Relaxed structures from a DFT study of O on S's site beside a vacancy of S across the layer in free-standing monolayer 2H-MoS2

They can include metastable forms and reference structures, such as a clean host or a free molecule. Learned potentials proposed many of the starting structures, and made any amorphous part.

A slab (Mo36OS70, charge -1, net moment 3 μB), relaxed in HSE06:
107
Lattice="18.902 0 0 -9.451 16.3696 0 0 0 19" pbc="T T F"
S 6.282 1.821 7.938
S 9.451 1.82 7.935
S 12.62 1.821 7.938
S 4.712 4.539 7.948
S 7.871 4.545 7.936
S 11.031 4.545 7.936
S 14.19 4.539 7.949
S -3.143 7.257 7.938
S 0 7.253 7.941
S 3.143 7.257 7.937
S 6.297 7.272 7.936
S 9.451 7.275 7.936
S 12.605 7.272 7.936
S -4.727 10.002 7.934
S -1.576 9.996 7.931
S 1.575 9.997 7.931
S 4.727 10.003 7.934
S 7.877 10.009 7.936
S 11.025 10.008 7.936
S -6.313 12.747 7.937
S -3.156 12.735 7.931
S 0 12.732 7.929
S 3.156 12.735 7.931
S 6.313 12.747 7.938
S 9.451 12.747 7.949
S -4.744 15.471 7.941
S -1.581 15.463 7.931
S 1.581 15.463 7.931
S 4.745 15.471 7.942
S 3.085 1.835 7.953
S 15.817 1.835 7.953
S -1.558 4.481 7.953
S 1.557 4.481 7.953
S -7.924 15.509 7.953
S 7.924 15.509 7.954
Mo 0.001 0.022 9.54
Mo 3.13 0.012 9.493
Mo 6.294 0.002 9.482
Mo 9.451 -0.001 9.477
Mo 12.608 0.002 9.482
Mo 15.773 0.013 9.494
Mo -1.557 2.717 9.539
Mo 1.556 2.716 9.538
Mo 4.709 2.723 9.494
Mo 7.87 2.726 9.481
Mo 11.032 2.726 9.482
Mo 14.194 2.723 9.495
Mo -3.137 5.444 9.495
Mo 0 5.431 9.493
Mo 3.137 5.444 9.494
Mo 6.297 5.454 9.484
Mo 9.451 5.454 9.481
Mo 12.605 5.454 9.485
Mo -4.721 8.18 9.481
Mo -1.574 8.178 9.482
Mo 1.574 8.178 9.481
Mo 4.721 8.18 9.481
Mo 7.874 8.186 9.481
Mo 11.028 8.186 9.481
Mo -6.302 10.919 9.481
Mo -3.15 10.913 9.477
Mo 0 10.91 9.475
Mo 3.15 10.913 9.477
Mo 6.302 10.919 9.481
Mo 9.451 10.917 9.485
Mo -4.731 13.645 9.482
Mo -1.577 13.642 9.475
Mo 1.577 13.642 9.476
Mo 4.731 13.645 9.482
Mo -7.88 13.658 9.494
Mo 7.88 13.658 9.495
O 0 1.819 10.435
S 6.294 1.817 11.033
S 9.451 1.816 11.024
S 12.608 1.817 11.033
S 4.72 4.544 11.033
S 7.874 4.544 11.028
S 11.028 4.544 11.029
S 14.181 4.544 11.034
S -3.146 7.271 11.033
S 0 7.265 11.028
S 3.145 7.27 11.032
S 6.297 7.275 11.028
S 9.451 7.275 11.026
S 12.604 7.275 11.029
S -4.724 10.004 11.024
S -1.574 10.002 11.023
S 1.574 10.002 11.023
S 4.724 10.004 11.024
S 7.874 10.006 11.028
S 11.028 10.006 11.028
S -6.302 12.738 11.033
S -3.151 12.733 11.023
S 0 12.731 11.021
S 3.151 12.733 11.024
S 6.302 12.738 11.033
S 9.451 12.737 11.033
S -4.733 15.464 11.028
S -1.577 15.459 11.024
S 1.577 15.459 11.024
S 4.734 15.465 11.028
S 3.132 1.813 11.07
S 15.77 1.813 11.071
S -1.561 4.534 11.07
S 1.561 4.534 11.069
S -7.879 15.478 11.07
S 7.88 15.479 11.07

A slab (Mo36OS70, charge -1, net moment 1 μB), relaxed in HSE06:
107
Lattice="18.902 0 0 -9.451 16.3696 0 0 0 19" pbc="T T F"
S 3.041 1.809 7.942
S 6.266 1.818 7.932
S 9.451 1.821 7.931
S 12.637 1.826 7.939
S 1.513 4.457 7.942
S 4.699 4.532 7.926
S 7.867 4.542 7.927
S 11.034 4.545 7.933
S 14.198 4.538 7.947
S -0.003 7.25 7.945
S 3.132 7.245 7.932
S -3.14 7.252 7.944
S 6.292 7.27 7.927
S 9.451 7.275 7.931
S 12.608 7.272 7.938
S -4.726 10.003 7.941
S -1.576 9.996 7.939
S 1.575 9.996 7.934
S 4.727 10.003 7.931
S 7.878 10.012 7.934
S 11.027 10.011 7.938
S -3.157 12.735 7.939
S 0.001 12.732 7.934
S 3.161 12.738 7.932
S -6.316 12.752 7.944
S 6.325 12.759 7.94
S 9.454 12.754 7.947
S -4.749 15.47 7.945
S -1.582 15.463 7.934
S 1.586 15.466 7.932
S 4.759 15.479 7.94
S 15.863 1.849 7.971
S -1.535 4.48 7.952
S -7.914 15.528 7.952
S 7.958 15.541 7.971
Mo 3.121 0.012 9.5
Mo 6.288 0.003 9.481
Mo 9.452 0.002 9.476
Mo 12.618 0.006 9.48
Mo 15.791 0.022 9.494
Mo 0.046 0.101 9.538
Mo 1.434 2.646 9.48
Mo -1.465 2.717 9.538
Mo 4.677 2.725 9.478
Mo 7.86 2.725 9.473
Mo 11.037 2.727 9.478
Mo 14.215 2.731 9.497
Mo -3.131 5.434 9.497
Mo -0.004 5.425 9.5
Mo 3.123 5.416 9.478
Mo 6.285 5.448 9.471
Mo 9.448 5.453 9.475
Mo 12.609 5.453 9.485
Mo -4.719 8.178 9.486
Mo -1.573 8.174 9.488
Mo 1.571 8.172 9.481
Mo 4.715 8.172 9.473
Mo 7.871 8.184 9.475
Mo 11.027 8.185 9.481
Mo -6.303 10.921 9.486
Mo -3.15 10.913 9.484
Mo 0.002 10.911 9.48
Mo 3.153 10.913 9.476
Mo 6.305 10.923 9.478
Mo 9.452 10.921 9.485
Mo -4.733 13.648 9.488
Mo -1.576 13.644 9.48
Mo 1.581 13.645 9.476
Mo -7.886 13.669 9.498
Mo 4.739 13.653 9.48
Mo 7.898 13.673 9.497
O -0.01 1.813 10.624
S 3.066 1.832 11.037
S 6.271 1.825 11.02
S 9.447 1.821 11.018
S 12.62 1.821 11.028
S 1.545 4.467 11.037
S 4.704 4.535 11.019
S 7.864 4.543 11.018
S 11.026 4.544 11.024
S 14.186 4.542 11.037
S 3.141 7.246 11.02
S -3.144 7.264 11.036
S 0.003 7.264 11.034
S 6.291 7.267 11.018
S 9.446 7.272 11.022
S 12.603 7.273 11.03
S -4.725 10.004 11.03
S -1.572 10.002 11.029
S 1.579 9.999 11.023
S 4.726 9.999 11.018
S 7.873 10.005 11.024
S 11.025 10.006 11.03
S -6.308 12.743 11.036
S -3.15 12.735 11.029
S 0.005 12.734 11.024
S 3.159 12.736 11.021
S 6.312 12.747 11.028
S 9.452 12.743 11.037
S -4.734 15.468 11.034
S -1.577 15.466 11.023
S 1.583 15.465 11.021
S 4.746 15.472 11.025
S 15.807 1.818 11.063
S -1.556 4.511 11.073
S -7.897 15.495 11.074
S 7.903 15.509 11.063

A slab (Mo36OS70, charge -2, net moment 2 μB), relaxed in r2SCAN+rVV10:
107
Lattice="19.0338 0 0 -9.5169 16.4837 0 0 0 19" pbc="T T F"
S 6.312 1.831 7.933
S 9.518 1.831 7.929
S 12.723 1.831 7.935
S 4.731 4.562 7.939
S 7.922 4.574 7.929
S 11.113 4.573 7.93
S 14.303 4.562 7.942
S -3.156 7.296 7.934
S 0 7.298 7.937
S 3.157 7.296 7.933
S 6.337 7.319 7.929
S 9.518 7.325 7.928
S 12.698 7.319 7.93
S -4.759 10.072 7.929
S -1.585 10.065 7.925
S 1.586 10.065 7.925
S 4.76 10.072 7.928
S 7.932 10.083 7.93
S 11.102 10.083 7.93
S -6.362 12.848 7.934
S -3.178 12.824 7.925
S 0.001 12.82 7.923
S 3.18 12.824 7.926
S 6.363 12.849 7.935
S 9.517 12.852 7.941
S -4.781 15.58 7.937
S -1.592 15.57 7.925
S 1.594 15.571 7.926
S 4.783 15.581 7.939
S 3.069 1.837 7.951
S 15.966 1.838 7.954
S -1.541 4.484 7.953
S 1.541 4.484 7.952
S -7.989 15.653 7.952
S 7.99 15.654 7.954
Mo 3.148 0.014 9.5
Mo 15.888 0.014 9.502
Mo 0.001 0.111 9.534
Mo -1.49 2.691 9.535
Mo 1.49 2.69 9.532
Mo 4.719 2.74 9.496
Mo 7.919 2.742 9.481
Mo 11.115 2.742 9.482
Mo 14.316 2.74 9.499
Mo -3.147 5.462 9.498
Mo 0 5.464 9.5
Mo 3.147 5.462 9.496
Mo 6.332 5.486 9.484
Mo 9.517 5.49 9.481
Mo 12.702 5.486 9.486
Mo -4.748 8.233 9.482
Mo -1.58 8.233 9.484
Mo 1.581 8.233 9.483
Mo 4.749 8.233 9.481
Mo 7.928 8.243 9.48
Mo 11.107 8.243 9.481
Mo -6.346 11.001 9.482
Mo -3.17 10.989 9.478
Mo 0 10.987 9.477
Mo 3.171 10.989 9.478
Mo 6.347 11.001 9.482
Mo 9.517 11.003 9.486
Mo -4.762 13.744 9.484
Mo -1.587 13.736 9.477
Mo 1.588 13.736 9.478
Mo 4.763 13.745 9.485
Mo -7.945 13.773 9.498
Mo 7.946 13.773 9.498
Mo -3.182 16.482 9.483
Mo 0.001 16.481 9.478
Mo 3.183 16.482 9.485
O 0 1.832 10.638
S 6.325 1.83 11.038
S 9.517 1.829 11.031
S 12.709 1.829 11.04
S 4.742 4.568 11.042
S 7.925 4.573 11.034
S 11.108 4.573 11.035
S 14.293 4.569 11.044
S -3.161 7.309 11.039
S 0.001 7.315 11.04
S 3.162 7.309 11.038
S 6.338 7.322 11.034
S 9.517 7.325 11.033
S 12.696 7.323 11.035
S -4.757 10.073 11.032
S -1.585 10.071 11.033
S 1.586 10.071 11.032
S 4.757 10.073 11.031
S 7.93 10.079 11.035
S 11.105 10.079 11.035
S -6.353 12.837 11.039
S -3.173 12.821 11.033
S 0 12.82 11.031
S 3.174 12.821 11.033
S 6.354 12.837 11.04
S 9.518 12.839 11.044
S -4.766 15.572 11.04
S -1.588 15.567 11.033
S 1.588 15.567 11.033
S 4.768 15.572 11.042
S 3.122 1.824 11.074
S 15.913 1.824 11.077
S -1.553 4.538 11.076
S 1.555 4.537 11.074
S -7.949 15.615 11.075
S 7.951 15.615 11.076

A slab (Mo36OS70, charge -2), relaxed in r2SCAN+rVV10:
107
Lattice="19.0338 0 0 -9.5169 16.4837 0 0 0 19" pbc="T T F"
S 3.105 1.831 7.937
S 6.323 1.832 7.934
S 9.515 1.829 7.927
S 12.707 1.828 7.93
S 15.918 1.812 7.919
S 4.741 4.563 7.942
S 7.924 4.575 7.925
S 11.108 4.573 7.921
S 14.294 4.56 7.932
S -3.156 7.28 7.919
S 0.002 7.267 7.924
S 3.158 7.281 7.926
S 6.337 7.321 7.919
S 9.516 7.331 7.913
S 12.696 7.321 7.913
S -4.758 10.072 7.909
S -1.585 10.052 7.911
S 1.584 10.051 7.913
S 4.757 10.071 7.914
S 7.929 10.094 7.906
S 11.102 10.095 7.904
S -3.175 12.823 7.914
S -0.001 12.814 7.916
S 3.172 12.82 7.917
S -6.36 12.866 7.913
S 6.355 12.862 7.915
S 9.516 12.879 7.905
S -4.772 15.587 7.932
S -1.592 15.569 7.925
S 1.587 15.568 7.925
S 4.763 15.58 7.932
S -7.977 15.704 7.925
S 7.953 15.694 7.911
S -1.556 4.424 7.97
S 1.565 4.428 7.977
Mo -0.03 0.238 9.431
Mo 3.173 0.036 9.501
Mo 6.341 -0.001 9.486
Mo 15.854 0.026 9.499
Mo 17.484 2.589 9.536
Mo 4.741 2.741 9.502
Mo 7.925 2.744 9.482
Mo 11.108 2.743 9.479
Mo 14.294 2.737 9.493
Mo 0.004 5.431 9.487
Mo 15.88 5.448 9.491
Mo 3.157 5.453 9.501
Mo 6.34 5.492 9.481
Mo 9.518 5.497 9.472
Mo 12.696 5.49 9.474
Mo -4.748 8.232 9.463
Mo -1.58 8.215 9.467
Mo 1.58 8.216 9.471
Mo 4.749 8.233 9.47
Mo 7.929 8.255 9.463
Mo 11.105 8.255 9.46
Mo -6.348 11.013 9.457
Mo -3.171 10.983 9.462
Mo -0.001 10.975 9.465
Mo 3.169 10.983 9.466
Mo 6.346 11.011 9.461
Mo 9.516 11.024 9.454
Mo -4.76 13.748 9.471
Mo -1.587 13.731 9.472
Mo 1.584 13.73 9.474
Mo 4.756 13.745 9.475
Mo -7.951 13.802 9.467
Mo 7.946 13.8 9.466
Mo -0.002 16.479 9.48
Mo 3.172 16.481 9.485
Mo 1.552 2.62 9.566
O 0 1.857 10.644
S 6.342 1.829 11.044
S 9.517 1.829 11.033
S 12.694 1.83 11.04
S 4.756 4.575 11.048
S 7.932 4.582 11.031
S 11.106 4.582 11.028
S 14.282 4.572 11.037
S -3.164 7.301 11.024
S -0.002 7.287 11.023
S 3.164 7.307 11.032
S 6.344 7.336 11.023
S 9.519 7.341 11.016
S 12.692 7.333 11.017
S -4.763 10.076 11.01
S -1.588 10.055 11.016
S 1.583 10.057 11.019
S 4.762 10.077 11.016
S 7.935 10.099 11.011
S 11.1 10.099 11.008
S -3.176 12.812 11.021
S -0.003 12.806 11.023
S 3.172 12.812 11.025
S -6.367 12.854 11.014
S 6.364 12.852 11.017
S 9.516 12.867 11.01
S -4.762 15.565 11.043
S -1.587 15.558 11.034
S 1.583 15.559 11.034
S 4.754 15.563 11.046
S 7.982 15.649 11.028
S -7.99 15.654 11.024
S 3.162 1.825 11.096
S 15.878 1.829 11.085
S -1.556 4.508 11.056
S 1.557 4.525 11.071

A slab (Mo36OS70, charge -2), relaxed in HSE06:
107
Lattice="18.902 0 0 -9.451 16.3696 0 0 0 19" pbc="T T F"
S 3.092 1.789 7.92
S 6.281 1.814 7.933
S 9.452 1.816 7.931
S 12.625 1.821 7.942
S 4.702 4.527 7.931
S 7.869 4.54 7.923
S 11.032 4.543 7.93
S -3.14 7.23 7.935
S -0.006 7.218 7.93
S 3.131 7.228 7.921
S 6.292 7.269 7.913
S 9.45 7.279 7.915
S 12.607 7.27 7.924
S -4.725 10.001 7.92
S -1.575 9.981 7.92
S 1.572 9.983 7.914
S 4.724 10.003 7.91
S 7.875 10.023 7.906
S 11.027 10.022 7.91
S -3.151 12.731 7.923
S 0 12.726 7.92
S 3.154 12.736 7.917
S -6.311 12.77 7.92
S 6.317 12.778 7.915
S 9.45 12.787 7.908
S -4.729 15.469 7.938
S -1.576 15.459 7.93
S 1.582 15.463 7.929
S 4.742 15.483 7.938
S -7.886 15.581 7.913
S 7.93 15.6 7.941
S 15.824 1.828 7.957
S -1.561 4.399 7.99
S 1.538 4.39 7.976
S 14.192 4.532 7.952
Mo 0.057 0.226 9.441
Mo 9.45 10.944 9.449
Mo 3.16 0.017 9.5
Mo 12.605 -0.001 9.483
Mo 15.751 0.036 9.503
Mo 1.533 2.555 9.525
Mo 4.704 2.717 9.484
Mo 7.869 2.724 9.473
Mo 11.029 2.725 9.479
Mo 14.191 2.725 9.505
Mo -0.01 5.397 9.487
Mo 3.13 5.409 9.484
Mo 15.761 5.419 9.504
Mo 6.292 5.451 9.466
Mo 9.447 5.459 9.466
Mo 12.602 5.455 9.48
Mo -4.72 8.177 9.469
Mo -1.571 8.16 9.47
Mo 1.568 8.158 9.462
Mo 4.714 8.174 9.456
Mo 7.871 8.196 9.453
Mo 11.025 8.197 9.459
Mo -6.305 10.933 9.458
Mo -3.148 10.906 9.464
Mo 0 10.899 9.461
Mo 3.149 10.907 9.456
Mo 6.304 10.935 9.451
Mo -4.724 13.648 9.473
Mo -1.573 13.634 9.47
Mo 1.576 13.636 9.467
Mo -7.892 13.699 9.461
Mo 4.729 13.654 9.467
Mo 7.897 13.703 9.463
Mo -3.15 16.365 9.481
Mo 0.001 16.365 9.476
Mo 17.359 2.617 9.588
O -0.002 1.839 10.644
S 6.293 1.818 11.025
S 9.447 1.816 11.02
S 12.599 1.816 11.035
S 1.544 4.474 11.04
S 4.715 4.539 11.02
S 7.869 4.549 11.013
S 14.173 4.546 11.042
S 11.019 4.55 11.02
S 0.002 7.24 11.013
S 3.14 7.25 11.008
S -3.146 7.261 11.024
S 6.295 7.28 11.001
S 9.445 7.289 11.003
S 12.597 7.286 11.013
S -4.731 10.008 11.006
S -1.573 9.988 11.009
S 1.577 9.986 11.002
S 4.729 10.005 10.995
S 7.876 10.026 10.993
S 11.019 10.027 10.999
S -3.15 12.723 11.014
S 0.003 12.717 11.011
S 3.155 12.724 11.007
S -6.322 12.76 11.005
S 6.322 12.763 11
S 9.45 12.773 10.997
S -7.925 15.533 11.022
S -4.717 15.453 11.037
S -1.571 15.451 11.022
S 1.575 15.45 11.022
S 4.728 15.457 11.032
S 7.936 15.544 11.014
S 3.132 1.817 11.072
S 15.75 1.807 11.094
S -1.549 4.51 11.071

A slab (Mo36OS70, charge +2), relaxed in HSE06:
107
Lattice="18.902 0 0 -9.451 16.3696 0 0 0 19" pbc="T T F"
S 3.133 1.845 7.943
S 6.308 1.821 7.947
S 12.595 1.821 7.947
S 15.77 1.845 7.943
S -1.589 4.518 7.943
S 1.59 4.518 7.943
S 7.883 4.548 7.947
S 11.021 4.548 7.947
S 4.745 4.557 7.948
S 14.158 4.557 7.948
S -3.155 7.279 7.947
S 3.156 7.279 7.947
S 6.305 7.279 7.947
S 9.452 7.275 7.949
S 12.598 7.279 7.947
S 7.874 9.997 7.947
S 11.029 9.997 7.947
S -6.299 12.725 7.947
S 6.3 12.725 7.947
S 9.452 12.71 7.948
S -7.908 15.461 7.944
S 7.909 15.461 7.944
S 9.452 1.818 7.954
S 0.001 7.241 7.965
S -4.724 10.003 7.954
S -1.574 9.996 7.96
S 1.575 9.996 7.96
S 4.725 10.003 7.954
S -3.156 12.736 7.96
S 0.001 12.731 7.964
S 3.157 12.736 7.96
S -4.754 15.477 7.965
S -1.581 15.463 7.96
S 1.582 15.463 7.96
S 4.756 15.477 7.965
Mo 3.1 0.029 9.506
Mo 6.29 0.012 9.504
Mo 9.452 0.002 9.506
Mo 12.613 0.012 9.504
Mo 15.803 0.029 9.506
Mo 4.734 2.732 9.492
Mo 7.876 2.732 9.501
Mo 11.027 2.732 9.501
Mo 14.169 2.732 9.492
Mo 1.621 2.754 9.492
Mo 17.282 2.754 9.492
Mo 0.001 5.398 9.506
Mo 3.159 5.461 9.492
Mo 6.313 5.462 9.497
Mo 9.452 5.456 9.499
Mo 12.591 5.462 9.497
Mo 15.744 5.461 9.492
Mo -1.579 8.168 9.504
Mo 1.581 8.168 9.504
Mo 4.729 8.182 9.501
Mo 7.877 8.184 9.499
Mo 11.026 8.184 9.499
Mo 14.174 8.182 9.501
Mo -3.152 10.911 9.506
Mo 0.001 10.905 9.509
Mo 3.154 10.911 9.506
Mo 6.305 10.911 9.501
Mo 9.452 10.899 9.497
Mo 12.598 10.911 9.501
Mo -4.741 13.645 9.504
Mo -1.581 13.644 9.508
Mo 1.582 13.644 9.508
Mo 4.742 13.645 9.504
Mo 7.876 13.631 9.492
Mo 11.027 13.631 9.492
Mo 9.452 16.317 9.492
O 0.001 1.818 10.054
S 4.74 4.555 11.039
S 14.163 4.555 11.039
S 0.001 7.241 11.045
S 9.452 7.275 11.048
S 9.452 12.715 11.039
S -4.754 15.477 11.044
S 4.756 15.477 11.045
S 6.301 1.828 11.053
S 9.452 1.823 11.051
S 12.603 1.828 11.053
S 3.13 1.859 11.057
S 15.773 1.859 11.056
S -1.6 4.508 11.056
S 1.601 4.508 11.057
S 7.881 4.55 11.05
S 11.023 4.55 11.05
S -3.158 7.269 11.053
S 3.159 7.269 11.053
S 6.307 7.277 11.05
S 12.597 7.277 11.05
S -4.729 10.001 11.051
S -1.576 9.993 11.053
S 1.578 9.993 11.053
S 4.73 10.001 11.051
S 7.878 9.998 11.05
S 11.026 9.998 11.05
S -6.309 12.727 11.053
S -3.16 12.735 11.053
S 0.001 12.731 11.054
S 3.161 12.735 11.053
S 6.31 12.727 11.053
S -7.921 15.457 11.057
S -1.583 15.467 11.053
S 1.584 15.467 11.053
S 7.922 15.457 11.057

A slab (Mo36OS70, charge +1, net moment 1 μB), relaxed in HSE06:
107
Lattice="18.902 0 0 -9.451 16.3696 0 0 0 19" pbc="T T F"
S 6.285 1.821 7.947
S 9.45 1.819 7.948
S 12.617 1.821 7.946
S 4.722 4.546 7.945
S 7.873 4.546 7.944
S 11.026 4.546 7.942
S 14.179 4.546 7.941
S -3.145 7.261 7.947
S 6.297 7.276 7.946
S 9.449 7.277 7.944
S 12.602 7.276 7.942
S -4.726 10.003 7.949
S 7.874 10.006 7.946
S 11.025 10.006 7.944
S -6.311 12.744 7.947
S 9.45 12.735 7.945
S 3.086 1.833 7.957
S 15.817 1.833 7.956
S -1.555 4.483 7.956
S 1.557 4.483 7.958
S 0.001 7.239 7.961
S 3.145 7.261 7.951
S -1.574 9.993 7.955
S 1.576 9.993 7.957
S 4.726 10.003 7.953
S -3.157 12.736 7.954
S 0.001 12.731 7.957
S 3.16 12.736 7.957
S 6.311 12.744 7.95
S -7.92 15.508 7.956
S -4.756 15.477 7.96
S -1.583 15.464 7.954
S 1.585 15.464 7.954
S 4.758 15.477 7.961
S 7.922 15.508 7.958
Mo 3.104 0.026 9.51
Mo 6.286 0.009 9.498
Mo 9.452 0.003 9.497
Mo 12.617 0.01 9.499
Mo 15.799 0.027 9.511
Mo 0.001 0.057 9.505
Mo -1.526 2.7 9.504
Mo 1.526 2.699 9.505
Mo 4.704 2.731 9.493
Mo 7.868 2.73 9.493
Mo 11.034 2.731 9.492
Mo 14.199 2.732 9.491
Mo 0 5.402 9.511
Mo 3.142 5.435 9.495
Mo 15.76 5.435 9.491
Mo 6.298 5.456 9.493
Mo 9.45 5.456 9.491
Mo 12.602 5.456 9.489
Mo -1.576 8.166 9.499
Mo 1.576 8.166 9.502
Mo 4.723 8.177 9.498
Mo 7.874 8.186 9.493
Mo 11.026 8.186 9.491
Mo 14.178 8.177 9.492
Mo -3.153 10.911 9.498
Mo 0 10.906 9.502
Mo 3.153 10.911 9.502
Mo 6.306 10.919 9.498
Mo 9.45 10.915 9.493
Mo 12.595 10.919 9.493
Mo -4.741 13.649 9.499
Mo -1.58 13.644 9.5
Mo 1.582 13.644 9.502
Mo 4.742 13.65 9.502
Mo 7.89 13.659 9.495
Mo 11.013 13.658 9.493
O -0.001 1.819 10.442
S 6.286 1.827 11.044
S 9.451 1.824 11.04
S 12.617 1.829 11.042
S 4.724 4.545 11.041
S 7.875 4.548 11.041
S 11.027 4.549 11.039
S 14.177 4.547 11.037
S -0.001 7.247 11.046
S -3.151 7.257 11.043
S 3.15 7.257 11.048
S 6.301 7.273 11.044
S 9.451 7.275 11.04
S 12.6 7.274 11.039
S -4.73 10.001 11.04
S -1.578 9.993 11.045
S 1.577 9.993 11.048
S 4.73 10.001 11.046
S 7.878 10.004 11.044
S 11.025 10.004 11.041
S -6.315 12.74 11.044
S -3.159 12.734 11.044
S 0 12.732 11.046
S 3.16 12.736 11.048
S 6.316 12.742 11.048
S 9.452 12.734 11.041
S -4.748 15.473 11.044
S -1.582 15.467 11.044
S 1.583 15.468 11.045
S 4.749 15.475 11.046
S 3.098 1.846 11.058
S 15.805 1.848 11.057
S -1.574 4.487 11.058
S 1.573 4.485 11.059
S -7.926 15.491 11.058
S 7.928 15.493 11.058

A slab (Mo36OS70, charge -2, net moment 2 μB), relaxed in HSE06:
107
Lattice="18.902 0 0 -9.451 16.3696 0 0 0 19" pbc="T T F"
S 6.268 1.821 7.942
S 9.452 1.82 7.935
S 12.635 1.821 7.942
S 4.699 4.531 7.949
S 7.867 4.543 7.937
S 11.036 4.543 7.937
S 14.203 4.531 7.95
S -3.136 7.245 7.941
S 3.136 7.245 7.942
S 0 7.25 7.944
S 6.293 7.269 7.937
S 9.451 7.275 7.935
S 12.61 7.269 7.937
S -4.726 10.002 7.935
S -1.575 9.995 7.931
S 1.576 9.996 7.931
S 4.727 10.003 7.935
S 7.877 10.013 7.937
S 11.025 10.013 7.937
S -3.157 12.735 7.931
S 0.001 12.732 7.928
S 3.158 12.735 7.931
S -6.319 12.759 7.942
S 6.32 12.759 7.942
S 9.451 12.762 7.95
S -4.746 15.472 7.944
S -1.581 15.464 7.931
S 1.583 15.464 7.931
S 4.748 15.472 7.945
S 3.049 1.826 7.965
S 15.854 1.827 7.966
S -1.532 4.455 7.965
S 1.532 4.454 7.965
S -7.934 15.543 7.966
S 7.935 15.543 7.967
Mo 3.131 0.011 9.501
Mo 6.293 -0.001 9.483
Mo 12.61 -0.001 9.483
Mo 15.772 0.011 9.502
Mo 0.001 0.104 9.546
Mo -1.484 2.676 9.545
Mo 1.485 2.675 9.544
Mo 4.69 2.723 9.499
Mo 7.866 2.724 9.481
Mo 11.037 2.724 9.481
Mo 14.213 2.723 9.5
Mo -3.128 5.428 9.499
Mo 0 5.433 9.501
Mo 3.128 5.428 9.499
Mo 6.29 5.45 9.485
Mo 12.613 5.45 9.485
Mo 9.451 5.453 9.48
Mo -4.716 8.177 9.481
Mo -1.57 8.177 9.482
Mo 1.571 8.177 9.482
Mo 4.717 8.177 9.481
Mo 7.873 8.186 9.48
Mo 11.029 8.186 9.48
Mo -6.302 10.924 9.481
Mo -3.148 10.913 9.476
Mo 0 10.911 9.474
Mo 3.149 10.913 9.476
Mo 6.303 10.924 9.481
Mo 9.451 10.925 9.485
Mo -4.729 13.648 9.483
Mo -1.576 13.641 9.475
Mo 1.577 13.642 9.475
Mo 4.73 13.648 9.483
Mo -7.889 13.674 9.499
Mo 7.89 13.674 9.5
Mo 0.001 16.367 9.476
O 0.001 1.821 10.638
S 6.285 1.816 11.031
S 9.451 1.816 11.022
S 12.618 1.816 11.031
S 4.711 4.538 11.036
S 7.871 4.542 11.026
S 11.031 4.542 11.026
S 14.191 4.539 11.036
S -3.14 7.262 11.031
S 0 7.27 11.032
S 3.141 7.262 11.031
S 6.295 7.273 11.026
S 9.451 7.275 11.024
S 12.608 7.273 11.026
S -4.723 10.004 11.022
S -1.574 10.003 11.022
S 1.574 10.003 11.023
S 4.724 10.004 11.022
S 7.875 10.009 11.026
S 11.029 10.009 11.026
S -6.306 12.746 11.031
S -3.149 12.732 11.023
S 0 12.731 11.02
S 3.151 12.732 11.023
S 6.307 12.747 11.031
S 9.451 12.748 11.037
S -4.729 15.462 11.033
S -1.575 15.459 11.023
S 1.576 15.459 11.023
S 4.73 15.462 11.033
S 3.108 1.808 11.071
S 15.795 1.809 11.072
S -1.545 4.516 11.071
S 1.545 4.515 11.071
S -7.887 15.501 11.071
S 7.889 15.501 11.072

A slab (Mo36OS70, charge +2), relaxed in rev-vdW-DF2:
107
Lattice="19.0201 0 0 -9.5101 16.4719 0 0 0 19" pbc="T T F"
S 6.344 1.833 7.925
S 9.51 1.83 7.929
S 12.677 1.833 7.924
S 3.144 1.853 7.93
S 15.877 1.853 7.929
S -1.591 4.541 7.928
S 1.592 4.541 7.929
S 4.77 4.584 7.925
S 7.93 4.577 7.922
S 11.09 4.577 7.922
S 14.25 4.584 7.924
S -3.175 7.323 7.924
S 0 7.287 7.942
S 3.175 7.322 7.924
S 6.343 7.324 7.922
S 9.51 7.321 7.923
S 12.676 7.325 7.922
S -4.755 10.066 7.93
S -1.585 10.058 7.936
S 1.585 10.058 7.936
S 4.755 10.066 7.929
S 7.924 10.061 7.922
S 11.096 10.061 7.922
S -6.341 12.807 7.926
S -3.177 12.816 7.937
S 0 12.812 7.94
S 3.177 12.816 7.936
S 6.341 12.807 7.925
S 9.511 12.795 7.926
S -7.958 15.568 7.932
S -4.784 15.574 7.944
S -1.592 15.561 7.937
S 1.592 15.561 7.936
S 4.785 15.574 7.943
S 7.959 15.568 7.931
Mo 3.126 0.026 9.511
Mo 6.329 0.012 9.503
Mo 9.51 0.004 9.502
Mo 12.692 0.012 9.501
Mo 15.895 0.026 9.51
Mo 4.76 2.75 9.49
Mo 14.261 2.749 9.489
Mo 1.616 2.763 9.499
Mo 7.924 2.75 9.497
Mo 11.096 2.751 9.496
Mo 17.405 2.763 9.498
Mo 0 5.439 9.509
Mo 3.176 5.492 9.489
Mo 6.35 5.496 9.493
Mo 9.51 5.492 9.493
Mo 12.67 5.496 9.492
Mo 15.844 5.493 9.488
Mo -1.59 8.22 9.501
Mo 1.59 8.22 9.501
Mo 4.759 8.233 9.496
Mo 7.926 8.235 9.493
Mo 11.094 8.235 9.493
Mo 14.261 8.233 9.496
Mo -3.174 10.979 9.502
Mo 0 10.974 9.504
Mo 3.174 10.979 9.502
Mo 6.345 10.979 9.496
Mo 9.51 10.97 9.493
Mo 12.675 10.979 9.497
Mo -4.771 13.73 9.503
Mo -1.591 13.73 9.505
Mo 1.591 13.73 9.504
Mo 4.772 13.731 9.501
Mo 7.926 13.72 9.491
Mo 11.094 13.72 9.492
Mo 9.511 16.435 9.502
O 0 1.829 10.136
S 6.339 1.841 11.071
S 9.51 1.836 11.067
S 12.681 1.841 11.069
S 3.151 1.865 11.077
S 15.87 1.865 11.076
S -1.605 4.542 11.075
S 1.606 4.542 11.076
S 4.768 4.583 11.057
S 7.929 4.58 11.066
S 11.091 4.58 11.065
S 14.253 4.583 11.055
S -3.179 7.315 11.069
S 0 7.294 11.065
S 3.178 7.315 11.07
S 6.346 7.322 11.066
S 9.51 7.321 11.063
S 12.674 7.322 11.065
S -4.76 10.063 11.067
S -1.588 10.056 11.069
S 1.588 10.056 11.069
S 4.76 10.063 11.067
S 7.926 10.06 11.066
S 11.093 10.06 11.066
S -6.349 12.806 11.071
S -3.18 12.814 11.07
S 0 12.811 11.07
S 3.18 12.814 11.069
S 6.349 12.807 11.07
S 9.51 12.796 11.058
S -7.964 15.556 11.078
S -4.778 15.57 11.067
S -1.591 15.564 11.07
S 1.592 15.564 11.069
S 4.778 15.57 11.065
S 7.965 15.555 11.078
